Relaxed structures: R32 Ni3Se2(01-12) on F-43m GaAs(100)

4 cells of Ni3Se2(01-12) on 6 of GaAs(100), with [01-1-1] along [01-1]; the film is strained by +0.5% and −4.7% in the plane and +2.3% along its normal. The learned potential PET-MAD placed the film on the substrate, for up to three pairs of terminations. DFT then relaxed up to 6 Å on each side of the interface, with the rest of the substrate held and the rest of the film rigid, and the same atoms of each slab alone.

The interface (48 As, 48 Ga, 48 Ni and 32 Se atoms), relaxed in r2SCAN+rVV10:
176
Lattice="0 7.9899 0 -11.9848 -3.9949 0 0 0 50.4" pbc="T T F"
As -7.987 -2.018 7.598
As -11.982 1.977 7.598
As -3.993 1.977 7.598
Ga -9.488 -2.001 9.383
Ga -6.496 -2.001 9.39
Ga -10.491 1.994 9.39
Ga -5.493 1.994 9.383
Ga -2.501 1.994 9.39
Ga -1.498 5.989 9.383
As -9.986 -0.004 10.711
As -5.993 -0.001 10.709
As -1.997 -0.004 10.711
As -9.988 3.994 10.709
As -5.992 3.991 10.711
As -1.998 3.994 10.709
Ga -7.99 0.022 12.143
Ga -3.996 -0.021 12.142
Ga 0 0.022 12.143
Ga -7.991 3.974 12.142
Ga -3.995 4.017 12.143
Ga -0.001 3.974 12.142
As -7.99 -1.998 13.557
As -7.99 1.998 13.557
As -3.995 1.998 13.557
As 0 1.998 13.557
As -3.995 5.992 13.557
As 0 5.992 13.557
Ga -9.987 -1.998 14.97
Ga -5.992 -1.997 14.97
Ga -9.987 1.997 14.97
Ga -5.992 1.998 14.97
Ga -1.997 1.998 14.97
Ga -1.997 5.992 14.97
As -9.987 0 16.382
As -5.992 0 16.382
As -1.997 0 16.382
As -9.987 3.995 16.382
As -5.992 3.995 16.382
As -1.997 3.995 16.382
Ga -7.99 0 17.795
Ga -3.995 0 17.795
Ga 0 0 17.795
Ga -7.99 3.995 17.795
Ga -3.995 3.995 17.795
Ga 0 3.995 17.795
As -7.99 -1.998 19.207
As -7.99 1.998 19.207
As -3.995 1.998 19.207
As 0 1.998 19.207
As -3.995 5.992 19.207
As 0 5.992 19.207
Ga -9.987 -1.998 20.619
Ga -5.992 -1.997 20.619
Ga -9.987 1.997 20.619
Ga -5.992 1.998 20.619
Ga -1.997 1.998 20.619
Ga -1.997 5.992 20.619
As -9.987 0 22.032
As -5.992 0 22.032
As -1.997 0 22.032
As -9.987 3.995 22.032
As -5.992 3.995 22.032
As -1.997 3.995 22.032
Ga -7.99 0 23.444
Ga -3.995 0 23.444
Ga 0 0 23.444
Ga -7.99 3.995 23.444
Ga -3.995 3.995 23.444
Ga 0 3.995 23.444
As -8.02 -1.999 24.829
As -3.954 1.984 24.847
As -11.98 2.004 24.877
As -8.039 1.995 24.86
As -0.017 1.993 24.858
As -3.992 6.011 24.86
Ga -6.027 -1.952 26.216
Ga -5.987 1.976 26.169
Ga -10.002 -1.986 26.258
Ga -1.985 1.923 26.326
Ga -1.995 6.024 26.293
Ga -10.017 2.04 26.36
As -5.991 3.986 27.537
As -6.09 0.039 27.63
As -1.995 3.978 27.639
As -9.989 -0.025 27.749
As -10.082 4.088 27.736
As -1.974 -0.052 27.875
Ga -4.045 3.898 28.96
Ga -7.924 4.133 28.975
Ga -4.127 -0.302 29.066
Ga -0.034 3.731 29.11
Ga -8.029 0.362 29.232
Ga -0.017 0.113 29.522
Se -7.126 -1.767 30.395
As -8.425 2.451 30.637
As -3.483 5.606 30.622
Se -5.252 1.536 30.668
As -1.544 2.331 30.685
Se -10.07 -2.319 30.791
Se -11.88 1.528 30.92
Ni -4.936 -0.713 31.306
Ni -10.522 3.428 31.34
Ni -4.08 3.39 31.294
Ni -11.567 -0.72 31.596
Ni -1.819 4.481 31.776
Ni -0.524 0.814 32.116
Ni -6.666 2.554 32.148
Ni -6.404 5.001 32.212
Ni -10.399 1.397 32.824
Ni -4.373 1.435 32.853
Ni -4.123 5.439 32.863
Ni -10.263 -2.49 33.026
Se -8.104 1.415 33.632
Se -2.154 1.516 33.621
Se -8.083 -2.457 33.689
Se -5.099 -0.589 33.702
Se -11.113 3.454 33.716
Se -5.113 3.496 33.718
Se -2.069 5.556 33.793
Se -11.099 -0.526 33.895
Ni -7.363 3.487 34.414
Ni -7.282 -0.502 34.532
Ni -1.349 3.505 34.471
Ni -1.302 7.554 34.471
Ni -9.549 0.532 35.244
Ni -3.577 0.475 35.187
Ni -9.568 4.459 35.221
Ni -3.552 4.497 35.243
Ni -7.342 1.5 35.954
Ni -1.356 1.495 35.956
Ni -7.34 5.466 35.957
Ni -1.331 5.489 36.002
Se -11.107 -2.445 36.665
Se -11.107 1.55 36.665
Se -5.114 1.55 36.665
Se -5.114 5.545 36.665
Se -8.112 -0.514 36.798
Se -2.119 -0.514 36.798
Se -8.112 3.481 36.798
Se -2.119 3.481 36.798
Ni -10.336 -0.461 37.51
Ni -4.343 -0.461 37.51
Ni -10.336 3.534 37.51
Ni -4.343 3.534 37.51
Ni -6.564 0.551 38.245
Ni -0.572 0.551 38.245
Ni -6.564 4.546 38.245
Ni -0.572 4.546 38.245
Ni -10.331 -2.461 38.972
Ni -10.331 1.534 38.972
Ni -4.339 1.534 38.972
Ni -4.339 5.529 38.972
Se -8.097 -2.317 39.631
Se -8.097 1.678 39.631
Se -2.104 1.678 39.631
Se -2.104 5.673 39.631
Se -11.118 -0.495 39.854
Se -5.126 -0.495 39.854
Se -11.118 3.5 39.854
Se -5.126 3.5 39.854
Ni -7.293 -0.31 40.518
Ni -1.301 -0.31 40.518
Ni -7.293 3.685 40.518
Ni -1.301 3.685 40.518
Ni -9.551 0.499 41.096
Ni -3.559 0.499 41.096
Ni -9.551 4.494 41.096
Ni -3.559 4.494 41.096
Ni -7.646 -2.233 41.909
Ni -7.646 1.762 41.909
Ni -1.654 1.762 41.909
Ni -1.654 5.757 41.909
Se -8.192 -0.238 42.812
Se -2.2 -0.238 42.812
Se -8.192 3.757 42.812
Se -2.2 3.757 42.812

The strained slab of R32 Ni3Se2(01-12) alone (48 Ni and 32 Se atoms), relaxed in r2SCAN+rVV10:
80
Lattice="0 7.9899 0 -11.9848 -3.9949 0 0 0 25.6" pbc="T T F"
Se -11.223 -2.647 6.778
Se -11.223 1.348 6.778
Se -5.231 1.348 6.778
Se -5.231 5.343 6.778
Ni -10.611 -0.649 7.623
Ni -4.618 -0.649 7.623
Ni -10.611 3.346 7.623
Ni -4.618 3.346 7.623
Ni -6.577 0.535 8.442
Ni -0.585 0.535 8.442
Ni -6.577 4.53 8.442
Ni -0.585 4.53 8.442
Ni -10.326 -2.594 9.029
Ni -10.326 1.401 9.029
Ni -4.333 1.401 9.029
Ni -4.333 5.396 9.029
Se -8.13 -2.437 9.672
Se -8.13 1.558 9.672
Se -2.137 1.558 9.672
Se -2.137 5.553 9.672
Se -11.083 -0.595 9.917
Se -5.09 -0.595 9.917
Se -11.083 3.4 9.917
Se -5.09 3.4 9.917
Ni -7.338 -0.475 10.57
Ni -7.338 3.52 10.57
Ni -1.346 3.52 10.57
Ni -1.346 7.515 10.57
Ni -9.555 0.512 11.286
Ni -3.562 0.511 11.286
Ni -9.555 4.506 11.286
Ni -3.562 4.506 11.286
Ni -7.352 1.512 12.018
Ni -1.36 1.512 12.019
Ni -7.352 5.507 12.019
Ni -1.36 5.507 12.019
Se -11.118 -2.429 12.734
Se -11.118 1.566 12.734
Se -5.126 1.566 12.734
Se -5.126 5.561 12.734
Se -8.123 -0.497 12.867
Se -2.131 -0.497 12.867
Se -8.123 3.498 12.867
Se -2.131 3.498 12.867
Ni -10.347 -0.444 13.579
Ni -4.355 -0.444 13.579
Ni -10.347 3.551 13.579
Ni -4.355 3.55 13.579
Ni -6.576 0.567 14.313
Ni -0.583 0.567 14.313
Ni -6.576 4.562 14.313
Ni -0.583 4.562 14.313
Ni -10.342 -2.444 15.041
Ni -10.342 1.551 15.041
Ni -4.35 1.551 15.041
Ni -4.35 5.546 15.041
Se -8.108 -2.301 15.7
Se -8.108 1.694 15.7
Se -2.116 1.694 15.7
Se -2.116 5.689 15.7
Se -11.129 -0.479 15.923
Se -5.137 -0.479 15.923
Se -11.129 3.516 15.923
Se -5.137 3.516 15.923
Ni -7.305 -0.294 16.586
Ni -1.312 -0.294 16.586
Ni -7.305 3.701 16.586
Ni -1.312 3.701 16.586
Ni -9.563 0.515 17.165
Ni -3.57 0.515 17.165
Ni -9.563 4.51 17.165
Ni -3.57 4.51 17.165
Ni -7.657 -2.216 17.978
Ni -7.657 1.778 17.978
Ni -1.665 1.778 17.978
Ni -1.665 5.773 17.978
Se -8.203 -0.222 18.881
Se -2.211 -0.222 18.881
Se -8.203 3.773 18.881
Se -2.211 3.773 18.881

The interface (48 As, 48 Ga, 48 Ni and 32 Se atoms), relaxed in r2SCAN+rVV10:
176
Lattice="0 7.9899 0 -11.9848 -3.9949 0 0 0 48" pbc="T T F"
Ga -7.989 -0.001 7.04
Ga -3.994 3.994 7.04
Ga 0.001 7.989 7.04
As -7.993 -2.287 7.134
As -3.998 1.708 7.134
As -7.996 2.286 7.135
As -0.006 2.286 7.135
As -0.003 5.703 7.134
As -4.001 6.281 7.135
Ga -9.991 -2 8.642
Ga -5.997 -1.999 8.641
Ga -9.992 1.996 8.641
Ga -5.996 1.995 8.642
Ga -2.002 1.996 8.641
Ga -2.001 5.99 8.642
As -9.986 -0.004 10.088
As -5.995 -0.003 10.09
As -1.996 -0.004 10.088
As -9.99 3.992 10.09
As -5.991 3.991 10.088
As -2 3.992 10.09
Ga -7.99 0 11.497
Ga -3.995 0 11.497
Ga 0 0 11.497
Ga -7.99 3.995 11.497
Ga -3.995 3.995 11.497
Ga 0 3.995 11.497
As -7.99 -1.998 12.91
As -7.99 1.998 12.91
As -3.995 1.998 12.91
As 0 1.998 12.91
As -3.995 5.992 12.91
As 0 5.992 12.91
Ga -9.987 -1.998 14.322
Ga -5.992 -1.997 14.322
Ga -9.987 1.997 14.322
Ga -5.992 1.998 14.322
Ga -1.997 1.998 14.322
Ga -1.997 5.992 14.322
As -9.987 0 15.735
As -5.992 0 15.735
As -1.997 0 15.735
As -9.987 3.995 15.735
As -5.992 3.995 15.735
As -1.997 3.995 15.735
Ga -7.99 0 17.147
Ga -3.995 0 17.147
Ga 0 0 17.147
Ga -7.99 3.995 17.147
Ga -3.995 3.995 17.147
Ga 0 3.995 17.147
As -7.99 -1.998 18.559
As -7.99 1.998 18.559
As -3.995 1.998 18.559
As 0 1.998 18.559
As -3.995 5.992 18.559
As 0 5.992 18.559
Ga -9.987 -1.998 19.972
Ga -5.992 -1.997 19.972
Ga -9.987 1.997 19.972
Ga -5.992 1.998 19.972
Ga -1.997 1.998 19.972
Ga -1.997 5.992 19.972
As -9.987 0 21.384
As -5.992 0 21.384
As -1.997 0 21.384
As -9.987 3.995 21.384
As -5.992 3.995 21.384
As -1.997 3.995 21.384
Ga -7.995 -0.007 22.695
Ga -7.994 4.005 22.704
Ga -3.984 3.993 22.835
Ga -11.979 0.003 22.863
Ga -3.992 0.001 22.856
Ga -0.008 0.004 22.854
As -8.013 -1.991 24.032
As -8.019 1.994 24.007
As -11.978 -2.002 24.334
As -3.975 2.014 24.303
As -3.988 5.972 24.296
As -0.015 6.004 24.33
Ga -6.119 -1.962 25.531
Ga -6.133 1.929 25.502
Ga -9.855 -1.982 25.61
Ga -9.863 2.012 25.573
Ga -1.982 1.988 25.84
Ga -2.023 6.011 25.835
As -6.69 3.965 26.83
As -9.182 3.996 26.897
As -9.448 0.033 26.96
As -6.435 -0.009 26.965
Ga -4.114 0.12 27.281
As -1.747 -0.01 27.353
As -2.132 3.994 27.353
Ga -11.779 0.182 27.604
Se -10.953 -2.049 28.935
Se -4.475 2.041 28.992
Se -11.143 2.246 29.026
Se -4.413 5.956 28.961
Ni -9.695 4.007 29.221
Ni -10.045 0.032 29.312
Ga -7.389 4.137 29.278
Ni -3.42 3.985 29.466
Ni -3.484 -0.024 29.633
Ni -5.648 0.934 30.547
Ni -5.656 5.003 30.543
Ni -11.761 -3.251 30.571
Ni -11.852 0.92 30.623
Ni -9.454 -2.07 30.885
Ni -9.413 1.98 30.872
Ni -3.358 1.969 31.086
Ni -3.388 5.939 31.098
Se -7.238 1.997 31.734
Se -7.261 -1.926 31.767
Se -10.157 -0.063 31.811
Se -1.183 2.002 31.795
Se -1.256 6.06 31.877
Se -4.165 -0.065 31.995
Se -10.13 3.907 31.953
Se -4.164 3.925 31.984
Ni -6.439 3.985 32.623
Ni -6.427 -0.001 32.674
Ni -0.393 -0.019 32.74
Ni -0.42 3.959 32.709
Ni -8.673 1.009 33.312
Ni -8.645 5.013 33.336
Ni -2.647 1.022 33.379
Ni -2.664 4.99 33.4
Ni -6.452 -2.014 34.114
Ni -6.456 1.994 34.108
Ni -0.444 1.988 34.144
Ni -0.441 5.969 34.15
Se -10.209 -1.949 34.822
Se -10.209 2.046 34.822
Se -4.217 2.046 34.822
Se -4.217 6.041 34.822
Se -7.215 -0.018 34.956
Se -1.222 -0.017 34.956
Se -7.215 3.977 34.956
Se -1.222 3.977 34.956
Ni -9.438 0.036 35.668
Ni -3.446 0.036 35.668
Ni -9.438 4.03 35.668
Ni -3.446 4.03 35.668
Ni -11.659 -2.948 36.402
Ni -11.659 1.047 36.402
Ni -5.667 1.047 36.402
Ni -5.667 5.042 36.402
Ni -9.434 -1.964 37.13
Ni -9.434 2.03 37.13
Ni -3.441 2.03 37.13
Ni -3.441 6.025 37.13
Se -7.199 -1.821 37.789
Se -7.199 2.174 37.789
Se -1.207 2.174 37.789
Se -1.207 6.169 37.789
Se -10.221 0.001 38.012
Se -4.228 0.001 38.012
Se -10.221 3.996 38.012
Se -4.228 3.996 38.012
Ni -6.396 0.186 38.675
Ni -0.404 0.186 38.675
Ni -6.396 4.181 38.675
Ni -0.404 4.181 38.675
Ni -8.654 0.995 39.254
Ni -2.662 0.995 39.254
Ni -8.654 4.99 39.254
Ni -2.662 4.99 39.254
Ni -6.749 -1.737 40.066
Ni -6.749 2.258 40.066
Ni -0.756 2.258 40.066
Ni -0.756 6.253 40.066
Se -7.295 0.258 40.969
Se -1.302 0.258 40.969
Se -7.295 4.253 40.969
Se -1.302 4.253 40.969
